Relaxed structures from a DFT study of these cases:
- aniline adsorbed on amorphous Si2N2O with 1.7 NH2, 3.4 OH and 3.4 NH per nm²
- the reaction NH2* + aniline → NHPh* + NH3 on amorphous Si2N2O with 1.7 NH2, 3.4 OH and 3.4 NH per nm²
- the reaction aniline → NHPh* + H* (by N-H scission, opening one of the surface's Si-N bonds) on amorphous Si2N2O with 1.7 NH2, 3.4 OH and 3.4 NH per nm²
- the reaction OH* + aniline → NHPh* + H2O on amorphous Si2N2O with 1.7 NH2, 3.4 OH and 3.4 NH per nm²

They can include metastable forms and reference structures, such as a clean host or a free molecule. Learned potentials proposed many of the starting structures, and made any amorphous part.

A slab (C6H28N38O18Si35), relaxed in r2SCAN+rVV10 with the first 43 atoms held:
125
Lattice="10.922 0 0 0.0679 10.7905 0 0 0 32.5" pbc="T T F"
H 0.708 9.594 6
H 10.115 7.177 6.79
N 0.896 10.101 6.853
H 7.609 5.787 6.981
H 4.85 7.588 7.139
H 3.106 3.447 7.18
H 0.412 4.178 7.151
H 6.426 8.573 7.28
H 3.903 5.499 7.486
H 7.761 3.693 7.649
O 9.733 1.228 7.785
H 4.053 0.94 7.923
N 7.094 8.241 7.956
Si 10.594 10.637 7.956
N 2.712 3.195 8.079
Si 4.576 6.609 8.206
Si 7.427 6.565 8.23
Si 10.137 7.73 8.165
N 9.49 9.339 8.226
N 7.232 0.273 8.261
Si 1.631 9.395 8.302
H 3.095 9.39 8.338
N 7.762 3.069 8.437
Si 1.142 3.917 8.402
H 6.286 0.528 8.525
Si 8.35 1.501 8.583
N 0.922 7.84 8.628
Si 3.59 1.934 8.909
Si 7.85 9.495 8.861
N 6.018 6.035 9.082
N 8.939 6.819 9.06
N 0.775 10.541 9.269
N 3.588 7.161 9.469
O 0.424 2.97 9.571
N 1.164 5.246 9.554
Si 1.85 6.815 9.665
O 4.874 2.335 9.835
O 2.588 1.441 10.069
Si 8.107 3.356 10.133
N 8.503 1.684 10.305
N 9.365 4.446 10.44
Si 9.002 6.091 10.548
Si 0.161 4.258 10.594
Si 1.459 0.439 10.608
N 7.654 9.656 10.61
Si 6.161 5.465 10.729
N 6.686 3.828 10.955
Si 3.832 7.173 11.189
Si 7.764 0.536 11.252
Si 5.566 2.564 11.289
O 10.336 6.6 11.295
N 2.101 7.253 11.348
O 2.451 10.033 11.269
N 7.523 6.308 11.389
O 4.795 5.888 11.498
N 0.434 1.041 11.884
N 6.26 1.102 11.955
O 4.381 8.369 12.148
Si 1.806 8.779 12.065
N 0.134 9.105 12.061
O 4.6 3.355 12.308
N 0.418 4.016 12.326
Si 7.958 9.214 12.321
Si 10.424 7.641 12.549
N 8.799 10.73 12.532
Si 10.467 10.61 12.674
Si 0.833 2.412 12.873
Si 7.996 6.426 13.031
N 8.826 7.918 12.971
N 2.451 2.229 13.339
Si 5.916 0.183 13.443
N 6.628 9.339 13.41
Si 3.685 3.367 13.613
Si 10.746 5.071 13.709
N 0.357 6.741 13.706
N 2.3 8.679 13.721
Si 3.978 8.975 13.666
N 8.978 5.153 13.764
N 4.305 10.683 13.757
O 3.182 4.816 14.115
O 10.903 2.138 14.269
N 6.857 6.468 14.284
O 10.736 10.455 14.295
Si 3.244 1.127 14.428
O 6.601 1.027 14.668
Si 6.444 8.126 14.709
Si 1.365 7.675 14.779
N 4.367 2.419 14.898
O 6.737 3.756 14.886
Si 7.694 5.067 14.959
N 4.768 8.208 14.956
Si 0.328 0.859 15.23
N 0.602 4.571 15.16
Si 6.025 2.367 15.388
H 4.252 7.449 15.393
N 2.013 0.671 15.529
H 0.342 3.667 15.524
Si 2.245 5.013 15.468
H 10.742 9.056 15.553
N 2.344 6.681 15.783
O 0.491 8.464 15.914
O 7.371 8.645 15.95
H 2.282 10.745 16.217
H 3.349 3.391 16.476
H 9.532 0.855 16.643
N 8.278 5.32 16.553
H 9.267 5.515 16.647
O 10.491 0.935 16.655
O 2.823 4.167 16.73
H 5.603 5.161 16.742
H 7.424 8.087 16.735
H 2.194 6.921 16.757
N 6.362 2.207 17.04
H 6.199 1.334 17.515
C 6.09 5.702 17.548
C 7.487 5.846 17.571
H 6.341 2.991 17.672
H 4.233 6.109 18.509
C 5.307 6.254 18.552
C 8.064 6.573 18.623
H 9.14 6.71 18.644
C 5.885 6.968 19.594
C 7.267 7.124 19.617
H 5.271 7.398 20.375
H 7.736 7.685 20.417

A slab (C6H28N38O18Si35), relaxed in r2SCAN+rVV10 with the first 43 atoms held:
125
Lattice="10.922 0 0 0.0679 10.7905 0 0 0 32.5" pbc="T T F"
H 0.708 9.594 6
H 10.115 7.177 6.79
N 0.896 10.101 6.853
H 7.608 5.787 6.981
H 4.85 7.588 7.139
H 3.106 3.447 7.18
H 0.412 4.178 7.15
H 6.426 8.573 7.28
H 3.903 5.499 7.486
H 7.761 3.693 7.649
O 9.733 1.228 7.785
H 4.053 0.94 7.923
N 7.094 8.241 7.956
Si 10.594 10.637 7.956
N 2.712 3.195 8.079
Si 4.576 6.609 8.206
Si 7.427 6.565 8.23
Si 10.137 7.73 8.165
N 9.49 9.339 8.226
N 7.232 0.273 8.261
Si 1.631 9.395 8.302
H 3.095 9.39 8.338
N 7.762 3.068 8.437
Si 1.142 3.917 8.402
H 6.286 0.528 8.525
Si 8.35 1.5 8.583
N 0.922 7.84 8.628
Si 3.59 1.934 8.909
Si 7.85 9.495 8.861
N 6.018 6.035 9.082
N 8.939 6.819 9.06
N 0.775 10.541 9.269
N 3.588 7.161 9.469
O 0.424 2.97 9.571
N 1.164 5.246 9.554
Si 1.85 6.815 9.665
O 4.874 2.335 9.835
O 2.588 1.441 10.069
Si 8.107 3.356 10.133
N 8.503 1.684 10.305
N 9.365 4.446 10.44
Si 9.002 6.091 10.548
Si 0.161 4.258 10.594
Si 1.459 0.439 10.608
N 7.655 9.653 10.611
Si 6.16 5.464 10.728
N 6.686 3.827 10.954
Si 3.832 7.175 11.189
Si 7.764 0.533 11.25
Si 5.566 2.563 11.29
O 10.333 6.606 11.296
N 2.1 7.254 11.347
O 2.448 10.031 11.268
N 7.522 6.308 11.385
O 4.794 5.888 11.496
N 0.436 1.041 11.889
N 6.259 1.098 11.949
O 4.383 8.371 12.145
Si 1.804 8.779 12.068
N 0.132 9.107 12.076
O 4.606 3.356 12.313
N 0.42 4.019 12.325
Si 7.955 9.211 12.324
N 8.797 10.728 12.532
Si 10.42 7.641 12.556
Si 10.464 10.615 12.681
Si 0.84 2.417 12.872
Si 7.994 6.415 13.026
N 8.82 7.914 12.979
N 2.456 2.236 13.343
Si 5.917 0.183 13.439
N 6.625 9.334 13.415
Si 3.693 3.371 13.621
Si 10.748 5.072 13.711
N 0.36 6.74 13.706
N 2.305 8.679 13.72
Si 3.981 8.982 13.662
N 8.979 5.155 13.766
N 4.304 10.69 13.752
O 3.188 4.82 14.123
O 10.905 2.15 14.266
N 6.846 6.447 14.271
O 10.721 10.473 14.308
Si 3.248 1.132 14.432
O 6.613 1.029 14.653
Si 6.44 8.102 14.708
Si 1.369 7.676 14.779
N 4.374 2.422 14.905
O 6.747 3.752 14.94
Si 7.699 5.067 14.97
N 4.771 8.224 14.957
Si 0.328 0.878 15.236
N 0.602 4.574 15.164
Si 6.03 2.351 15.408
H 4.239 7.492 15.422
N 2.012 0.676 15.528
H 0.357 3.659 15.51
Si 2.246 5.016 15.474
H 10.785 9.106 15.513
N 2.343 6.684 15.789
O 0.487 8.477 15.899
O 7.33 8.506 16.016
H 2.282 10.762 16.229
H 7.926 7.822 16.342
H 3.366 3.407 16.489
N 8.325 5.353 16.542
H 9.332 5.323 16.645
H 9.538 0.941 16.665
O 10.501 0.976 16.664
O 2.808 4.163 16.736
H 5.688 5.627 16.821
H 2.191 6.923 16.763
N 6.361 2.098 17.047
H 6.268 1.171 17.431
H 6.244 2.815 17.747
C 7.601 5.183 17.728
C 6.21 5.345 17.733
H 9.321 4.708 18.923
C 8.244 4.841 18.92
C 5.481 5.133 18.895
H 4.403 5.236 18.864
C 7.509 4.646 20.08
C 6.125 4.78 20.076
H 8.025 4.373 20.993
H 5.555 4.615 20.983

A slab (H24N38O18Si35), relaxed in r2SCAN+rVV10 with the first 43 atoms held:
115
Lattice="10.922 0 0 0.0679 10.7905 0 0 0 32.5" pbc="T T F"
H 0.708 9.594 6
H 10.115 7.177 6.79
N 0.896 10.101 6.853
H 7.608 5.787 6.981
H 4.85 7.588 7.139
H 3.106 3.447 7.18
H 0.412 4.178 7.15
H 6.426 8.573 7.28
H 3.903 5.499 7.486
H 7.761 3.693 7.649
O 9.733 1.228 7.785
H 4.053 0.94 7.923
N 7.094 8.241 7.956
Si 10.594 10.637 7.956
N 2.712 3.195 8.079
Si 4.576 6.609 8.206
Si 7.427 6.565 8.23
Si 10.137 7.73 8.165
N 9.49 9.339 8.226
N 7.232 0.273 8.261
Si 1.631 9.395 8.302
H 3.095 9.39 8.338
N 7.762 3.068 8.436
Si 1.142 3.917 8.402
H 6.286 0.528 8.525
Si 8.35 1.5 8.583
N 0.922 7.84 8.628
Si 3.59 1.934 8.909
Si 7.85 9.495 8.861
N 6.018 6.035 9.082
N 8.939 6.819 9.06
N 0.775 10.541 9.269
N 3.588 7.161 9.469
O 0.424 2.97 9.571
N 1.164 5.246 9.554
Si 1.85 6.815 9.665
O 4.874 2.335 9.835
O 2.588 1.441 10.069
Si 8.107 3.356 10.133
N 8.503 1.684 10.304
N 9.365 4.446 10.44
Si 9.002 6.091 10.548
Si 0.161 4.258 10.594
Si 1.458 0.439 10.609
N 7.653 9.66 10.61
Si 6.163 5.467 10.729
N 6.687 3.829 10.953
Si 3.831 7.171 11.188
Si 7.767 0.538 11.257
Si 5.567 2.568 11.288
O 10.336 6.609 11.291
N 2.1 7.254 11.347
O 2.449 10.032 11.268
N 7.524 6.309 11.392
O 4.795 5.887 11.497
N 0.434 1.039 11.889
N 6.268 1.113 11.973
O 4.387 8.366 12.142
Si 1.805 8.778 12.067
N 0.134 9.108 12.077
O 4.592 3.363 12.291
N 0.419 4.021 12.322
Si 7.958 9.207 12.315
N 8.796 10.726 12.537
Si 10.424 7.639 12.555
Si 10.465 10.613 12.684
Si 0.832 2.422 12.867
Si 8.008 6.411 13.036
N 8.824 7.916 12.974
N 2.45 2.235 13.332
Si 5.913 0.172 13.442
N 6.624 9.33 13.4
Si 3.686 3.373 13.602
Si 10.742 5.073 13.719
N 0.362 6.742 13.707
N 2.307 8.675 13.719
Si 3.98 8.972 13.657
N 4.301 10.68 13.741
N 8.981 5.154 13.765
O 3.198 4.821 14.111
O 10.9 2.148 14.26
N 6.868 6.455 14.293
O 10.711 10.472 14.316
Si 3.245 1.126 14.407
O 6.59 0.962 14.722
Si 6.442 8.098 14.692
O 6.813 3.684 14.801
Si 1.375 7.669 14.781
N 4.383 2.41 14.87
Si 7.683 5.054 14.983
N 4.775 8.217 14.954
N 0.626 4.563 15.145
Si 0.334 0.881 15.227
Si 6.037 2.364 15.359
H 4.248 7.472 15.408
N 2.017 0.665 15.51
Si 2.258 5.01 15.465
H 10.787 9.087 15.527
H 0.34 3.693 15.562
N 2.358 6.678 15.783
O 0.518 8.485 15.907
O 7.393 8.475 15.975
H 7.439 9.413 16.177
H 2.278 10.706 16.166
H 3.376 3.391 16.456
N 8.044 5.237 16.625
H 9.554 1.049 16.654
O 10.514 0.998 16.663
O 2.825 4.145 16.717
H 2.207 6.911 16.759
H 8.461 6.11 16.918
N 6.369 2.302 17.032
H 8.418 4.459 17.147
H 6.005 1.539 17.583
H 6.294 3.166 17.551

A slab (H24N38O18Si35), relaxed in r2SCAN+rVV10 with the first 43 atoms held:
115
Lattice="10.922 0 0 0.0679 10.7905 0 0 0 32.5" pbc="T T F"
H 0.708 9.594 6
H 10.115 7.177 6.79
N 0.896 10.101 6.853
H 7.608 5.787 6.981
H 4.85 7.588 7.139
H 3.106 3.447 7.18
H 0.412 4.178 7.15
H 6.426 8.573 7.28
H 3.903 5.499 7.486
H 7.761 3.693 7.649
O 9.733 1.228 7.785
H 4.053 0.94 7.923
N 7.094 8.241 7.956
Si 10.594 10.637 7.956
N 2.712 3.195 8.079
Si 4.576 6.609 8.206
Si 7.427 6.565 8.23
Si 10.137 7.73 8.165
N 9.49 9.339 8.226
N 7.232 0.273 8.261
Si 1.631 9.395 8.302
H 3.095 9.39 8.338
N 7.762 3.068 8.436
Si 1.142 3.917 8.402
H 6.286 0.528 8.525
Si 8.35 1.5 8.583
N 0.922 7.84 8.628
Si 3.59 1.934 8.909
Si 7.85 9.495 8.861
N 6.018 6.035 9.082
N 8.939 6.819 9.06
N 0.775 10.541 9.269
N 3.588 7.161 9.469
O 0.424 2.97 9.571
N 1.164 5.246 9.554
Si 1.85 6.815 9.665
O 4.874 2.335 9.835
O 2.588 1.441 10.069
Si 8.107 3.356 10.133
N 8.503 1.684 10.304
N 9.365 4.446 10.44
Si 9.002 6.091 10.548
Si 0.161 4.258 10.594
Si 1.459 0.439 10.608
N 7.655 9.654 10.609
Si 6.165 5.468 10.731
N 6.687 3.829 10.954
Si 3.832 7.173 11.189
Si 7.765 0.535 11.253
Si 5.567 2.565 11.289
O 10.336 6.616 11.285
N 2.102 7.257 11.347
O 2.452 10.035 11.271
N 7.525 6.313 11.396
O 4.796 5.889 11.499
N 0.432 1.038 11.887
N 6.263 1.103 11.96
O 4.386 8.366 12.148
Si 1.812 8.781 12.072
N 0.141 9.11 12.092
O 4.595 3.358 12.297
N 0.424 4.019 12.318
Si 7.958 9.204 12.317
N 8.796 10.724 12.533
Si 10.431 7.636 12.554
Si 10.463 10.616 12.684
Si 0.834 2.42 12.861
Si 8.011 6.416 13.041
N 8.834 7.919 12.986
N 2.451 2.227 13.327
Si 5.923 0.173 13.444
N 6.628 9.326 13.405
Si 3.681 3.369 13.603
Si 10.745 5.064 13.712
N 0.373 6.728 13.695
N 2.313 8.673 13.724
Si 3.989 8.969 13.668
N 8.986 5.151 13.756
N 4.309 10.678 13.756
O 3.184 4.817 14.111
O 10.894 2.16 14.251
N 6.899 6.469 14.318
O 10.701 10.491 14.324
Si 3.244 1.124 14.413
O 6.612 1.006 14.68
Si 6.445 8.111 14.722
O 6.736 3.73 14.801
Si 1.376 7.659 14.773
N 4.366 2.413 14.882
Si 7.699 5.035 14.981
N 4.777 8.209 14.966
N 0.618 4.562 15.147
Si 0.326 0.907 15.232
Si 6.025 2.369 15.351
H 4.255 7.458 15.411
H 10.885 9.184 15.413
N 2.007 0.679 15.515
Si 2.25 5.004 15.47
H 0.303 3.717 15.595
N 2.345 6.673 15.789
O 0.47 8.484 15.857
H 8.219 8.515 16.021
O 7.262 8.584 16.059
H 2.271 10.755 16.208
H 3.346 3.37 16.449
N 8.169 5.075 16.598
H 9.544 1.016 16.66
O 10.506 1.019 16.665
O 2.823 4.141 16.721
H 2.216 6.916 16.765
H 8.893 5.692 16.93
N 6.372 2.252 17.02
H 8.107 4.229 17.144
H 6.267 1.344 17.451
H 6.03 2.969 17.643

A slab (C6H29N39O17Si35), relaxed in r2SCAN+rVV10 with the first 43 atoms held:
126
Lattice="10.922 0 0 0.0679 10.7905 0 0 0 32.5" pbc="T T F"
H 0.708 9.594 6
H 10.115 7.177 6.79
N 0.896 10.101 6.853
H 7.608 5.787 6.981
H 4.85 7.588 7.139
H 3.106 3.447 7.18
H 0.412 4.178 7.15
H 6.426 8.573 7.28
H 3.903 5.499 7.486
H 7.761 3.693 7.649
O 9.733 1.228 7.785
H 4.053 0.94 7.923
N 7.094 8.241 7.956
Si 10.594 10.637 7.956
N 2.712 3.195 8.079
Si 4.576 6.609 8.206
Si 7.427 6.565 8.23
Si 10.137 7.73 8.165
N 9.49 9.339 8.226
N 7.232 0.273 8.261
Si 1.631 9.395 8.302
H 3.095 9.39 8.338
N 7.762 3.068 8.436
Si 1.142 3.917 8.402
H 6.286 0.528 8.525
Si 8.35 1.5 8.583
N 0.922 7.84 8.628
Si 3.59 1.934 8.909
Si 7.85 9.495 8.861
N 6.018 6.035 9.082
N 8.939 6.819 9.06
N 0.775 10.541 9.269
N 3.588 7.161 9.469
O 0.424 2.97 9.571
N 1.164 5.246 9.554
Si 1.85 6.815 9.665
O 4.874 2.335 9.835
O 2.588 1.441 10.069
Si 8.107 3.356 10.133
N 8.503 1.684 10.304
N 9.365 4.446 10.44
Si 9.002 6.091 10.548
Si 0.161 4.258 10.594
Si 1.457 0.44 10.609
N 7.655 9.658 10.612
Si 6.164 5.468 10.73
N 6.687 3.83 10.954
Si 3.832 7.173 11.188
Si 7.764 0.538 11.257
Si 5.565 2.567 11.29
O 10.335 6.617 11.286
N 2.101 7.258 11.347
O 2.45 10.036 11.274
N 7.524 6.315 11.389
O 4.797 5.891 11.499
N 0.429 1.039 11.889
N 6.263 1.108 11.968
O 4.386 8.367 12.148
Si 1.81 8.782 12.072
N 0.139 9.112 12.093
O 4.586 3.363 12.289
N 0.422 4.019 12.318
Si 7.955 9.208 12.32
N 8.794 10.727 12.54
Si 10.429 7.638 12.554
Si 10.461 10.618 12.688
Si 0.831 2.42 12.866
Si 8.012 6.417 13.03
N 8.831 7.921 12.985
N 2.448 2.228 13.326
N 6.62 9.325 13.407
Si 5.921 0.176 13.452
Si 3.679 3.372 13.6
Si 10.744 5.065 13.71
N 8.986 5.156 13.749
N 0.371 6.73 13.695
N 2.312 8.672 13.725
Si 3.986 8.974 13.664
N 4.307 10.68 13.76
O 3.18 4.82 14.109
O 10.892 2.158 14.256
N 6.891 6.464 14.296
O 10.707 10.489 14.326
Si 3.244 1.129 14.415
O 6.602 0.998 14.7
O 6.73 3.724 14.732
Si 6.44 8.094 14.714
Si 1.374 7.659 14.774
N 4.367 2.417 14.876
Si 7.687 5.023 14.958
N 4.773 8.207 14.965
N 0.615 4.564 15.147
Si 0.325 0.906 15.24
Si 6.027 2.381 15.346
H 4.247 7.452 15.403
H 10.887 9.187 15.402
N 2.01 0.688 15.518
Si 2.247 5.002 15.468
H 0.294 3.724 15.6
N 2.343 6.673 15.791
H 8.409 8.258 15.93
O 0.463 8.484 15.856
N 7.431 8.483 16.077
H 2.276 10.782 16.227
H 3.349 3.374 16.453
N 8.129 5.052 16.582
H 9.576 0.855 16.744
O 10.527 1.002 16.682
O 2.821 4.143 16.721
H 2.202 6.909 16.767
H 8.828 5.684 16.937
N 6.387 2.345 17.006
H 8.084 4.189 17.106
H 5.102 9.324 17.114
C 7.25 9.28 17.198
H 6.343 1.46 17.496
H 6.044 3.086 17.6
H 9.363 9.407 17.595
C 5.977 9.642 17.665
C 8.371 9.7 17.932
C 5.845 10.376 18.837
C 8.225 10.446 19.092
H 4.85 10.63 19.186
C 6.96 10.789 19.56
H 9.11 10.754 19.636
H 6.778 0.571 20.472

A slab (C6H31N39O18Si35), relaxed in r2SCAN+rVV10 with the first 43 atoms held:
129
Lattice="10.922 0 0 0.0679 10.7905 0 0 0 32.5" pbc="T T F"
H 0.708 9.594 6
H 10.115 7.177 6.79
N 0.896 10.101 6.853
H 7.608 5.787 6.981
H 4.85 7.588 7.139
H 3.106 3.447 7.18
H 0.412 4.178 7.15
H 6.426 8.573 7.28
H 3.903 5.499 7.486
H 7.761 3.693 7.649
O 9.733 1.228 7.785
H 4.053 0.94 7.923
N 7.094 8.241 7.956
Si 10.594 10.637 7.956
N 2.712 3.195 8.079
Si 4.576 6.609 8.206
Si 7.427 6.565 8.23
Si 10.137 7.73 8.165
N 9.49 9.339 8.226
N 7.232 0.273 8.261
Si 1.631 9.395 8.302
H 3.095 9.39 8.338
N 7.762 3.068 8.436
Si 1.142 3.917 8.402
H 6.286 0.528 8.525
Si 8.35 1.5 8.583
N 0.922 7.84 8.628
Si 3.59 1.934 8.909
Si 7.85 9.495 8.861
N 6.018 6.035 9.082
N 8.939 6.819 9.06
N 0.775 10.541 9.269
N 3.588 7.161 9.469
O 0.424 2.97 9.571
N 1.164 5.246 9.554
Si 1.85 6.815 9.665
O 4.874 2.335 9.835
O 2.588 1.441 10.069
Si 8.107 3.356 10.133
N 8.503 1.684 10.304
N 9.365 4.446 10.44
Si 9.002 6.091 10.548
Si 0.161 4.258 10.594
Si 1.459 0.438 10.611
N 7.653 9.658 10.608
Si 6.163 5.466 10.728
N 6.686 3.829 10.953
Si 3.831 7.171 11.19
Si 7.767 0.537 11.254
Si 5.566 2.568 11.288
O 10.336 6.611 11.286
N 2.101 7.255 11.347
O 2.451 10.031 11.273
N 7.522 6.312 11.388
O 4.794 5.885 11.496
N 0.437 1.038 11.894
N 6.264 1.107 11.962
Si 1.806 8.778 12.072
N 0.136 9.108 12.083
O 4.385 8.358 12.159
O 4.599 3.359 12.305
N 0.416 4.016 12.323
Si 7.962 9.207 12.309
N 8.798 10.725 12.532
Si 10.425 7.637 12.553
Si 10.466 10.614 12.69
Si 0.833 2.417 12.876
Si 8.005 6.415 13.03
N 8.825 7.916 12.973
N 2.454 2.235 13.338
Si 5.916 0.172 13.433
N 6.626 9.33 13.396
Si 3.685 3.374 13.611
Si 10.736 5.068 13.713
N 0.364 6.732 13.697
N 2.305 8.668 13.727
Si 3.976 8.974 13.671
N 4.307 10.681 13.749
N 8.975 5.158 13.758
O 3.193 4.821 14.124
O 10.893 2.142 14.265
N 6.856 6.457 14.279
O 10.706 10.472 14.32
Si 3.247 1.125 14.421
O 6.61 0.975 14.692
Si 6.449 8.103 14.685
O 6.81 3.68 14.755
Si 1.362 7.663 14.78
N 4.379 2.419 14.891
Si 7.669 5.052 14.965
N 4.778 8.224 14.976
N 0.611 4.556 15.143
Si 0.327 0.879 15.239
Si 6.035 2.362 15.333
H 4.263 7.45 15.395
N 2.013 0.665 15.501
Si 2.24 5.003 15.471
H 10.772 9.093 15.491
H 0.319 3.683 15.551
N 2.336 6.672 15.796
O 0.467 8.461 15.888
O 7.394 8.489 15.968
H 7.629 9.418 16.05
H 2.291 10.777 16.231
H 3.27 3.338 16.498
O 10.439 1 16.634
N 8.01 5.25 16.609
O 2.794 4.147 16.738
H 2.126 6.88 16.766
H 8.402 6.137 16.894
N 6.279 2.204 17.027
H 4.926 9.611 17.002
H 8.4 4.489 17.145
H 7.193 1.857 17.294
H 5.318 0.425 17.433
H 0.02 0.841 17.449
H 6.059 3.01 17.598
N 4.825 10.394 17.633
H 2.88 8.627 17.805
C 2.631 9.591 18.234
C 3.6 10.607 18.203
H 3.936 1.863 18.743
C 3.202 1.066 18.762
H 0.647 9.02 18.778
C 1.381 9.817 18.788
C 0.989 0.269 19.331
C 1.952 1.282 19.312
H 1.72 2.257 19.727
H 0.022 0.435 19.79

A slab (H24N38O18Si35), relaxed in r2SCAN+rVV10 with the first 43 atoms held:
115
Lattice="10.922 0 0 0.0679 10.7905 0 0 0 32.5" pbc="T T F"
H 0.708 9.594 6
H 10.115 7.177 6.79
N 0.896 10.101 6.853
H 7.608 5.787 6.981
H 4.85 7.588 7.139
H 3.106 3.447 7.18
H 0.412 4.178 7.15
H 6.426 8.573 7.28
H 3.903 5.499 7.486
H 7.761 3.693 7.649
O 9.733 1.228 7.785
H 4.053 0.94 7.923
N 7.094 8.241 7.956
Si 10.594 10.637 7.956
N 2.712 3.195 8.079
Si 4.576 6.609 8.206
Si 7.427 6.565 8.23
Si 10.137 7.73 8.165
N 9.49 9.339 8.226
N 7.232 0.273 8.261
Si 1.631 9.395 8.302
H 3.095 9.39 8.338
N 7.762 3.068 8.436
Si 1.142 3.917 8.402
H 6.286 0.528 8.525
Si 8.35 1.5 8.583
N 0.922 7.84 8.628
Si 3.59 1.934 8.909
Si 7.85 9.495 8.861
N 6.018 6.035 9.082
N 8.939 6.819 9.06
N 0.775 10.541 9.269
N 3.588 7.161 9.469
O 0.424 2.97 9.571
N 1.164 5.246 9.554
Si 1.85 6.815 9.665
O 4.874 2.335 9.835
O 2.588 1.441 10.069
Si 8.107 3.356 10.133
N 8.503 1.684 10.304
N 9.365 4.446 10.44
Si 9.002 6.091 10.548
Si 0.161 4.258 10.594
Si 1.458 0.44 10.61
N 7.651 9.659 10.608
Si 6.164 5.467 10.729
N 6.688 3.83 10.952
Si 3.832 7.172 11.187
Si 7.766 0.538 11.254
Si 5.568 2.569 11.286
O 10.336 6.607 11.293
N 2.101 7.253 11.348
O 2.449 10.033 11.271
N 7.523 6.31 11.39
O 4.796 5.889 11.497
N 0.433 1.038 11.894
N 6.267 1.113 11.967
O 4.387 8.368 12.142
Si 1.806 8.778 12.069
N 0.136 9.107 12.076
O 4.59 3.367 12.285
N 0.412 4.017 12.326
Si 7.957 9.207 12.312
N 8.796 10.725 12.533
Si 10.422 7.64 12.555
Si 10.462 10.61 12.683
Si 0.831 2.419 12.874
Si 8.003 6.413 13.035
N 8.823 7.916 12.972
N 2.452 2.237 13.33
Si 5.922 0.177 13.441
N 6.624 9.332 13.398
Si 3.684 3.379 13.594
Si 10.731 5.075 13.718
N 0.357 6.744 13.712
N 2.311 8.674 13.721
Si 3.986 8.976 13.657
N 4.309 10.685 13.739
N 8.973 5.155 13.764
O 3.186 4.825 14.105
O 10.914 2.135 14.278
N 6.861 6.457 14.288
O 10.704 10.459 14.315
Si 3.255 1.131 14.403
O 6.606 0.977 14.705
Si 6.447 8.103 14.693
O 6.79 3.686 14.804
Si 1.378 7.667 14.781
N 4.376 2.426 14.868
Si 7.668 5.049 14.981
N 4.778 8.22 14.956
N 0.611 4.564 15.145
Si 0.343 0.853 15.224
Si 6.022 2.353 15.366
H 4.255 7.469 15.403
N 2.032 0.641 15.5
H 0.325 3.683 15.538
Si 2.245 5.002 15.459
H 10.772 9.064 15.551
N 2.355 6.669 15.785
O 0.533 8.488 15.918
O 7.409 8.486 15.963
H 7.521 9.429 16.114
H 2.301 10.624 16.082
H 3.368 3.374 16.426
O 10.458 0.926 16.633
N 8.042 5.232 16.616
O 2.802 4.114 16.703
H 2.2 6.901 16.76
H 8.528 6.064 16.918
N 6.192 2.183 17.048
H 8.276 4.429 17.177
H 0.066 1.077 17.418
H 6.867 1.54 17.427
H 6.011 2.949 17.677
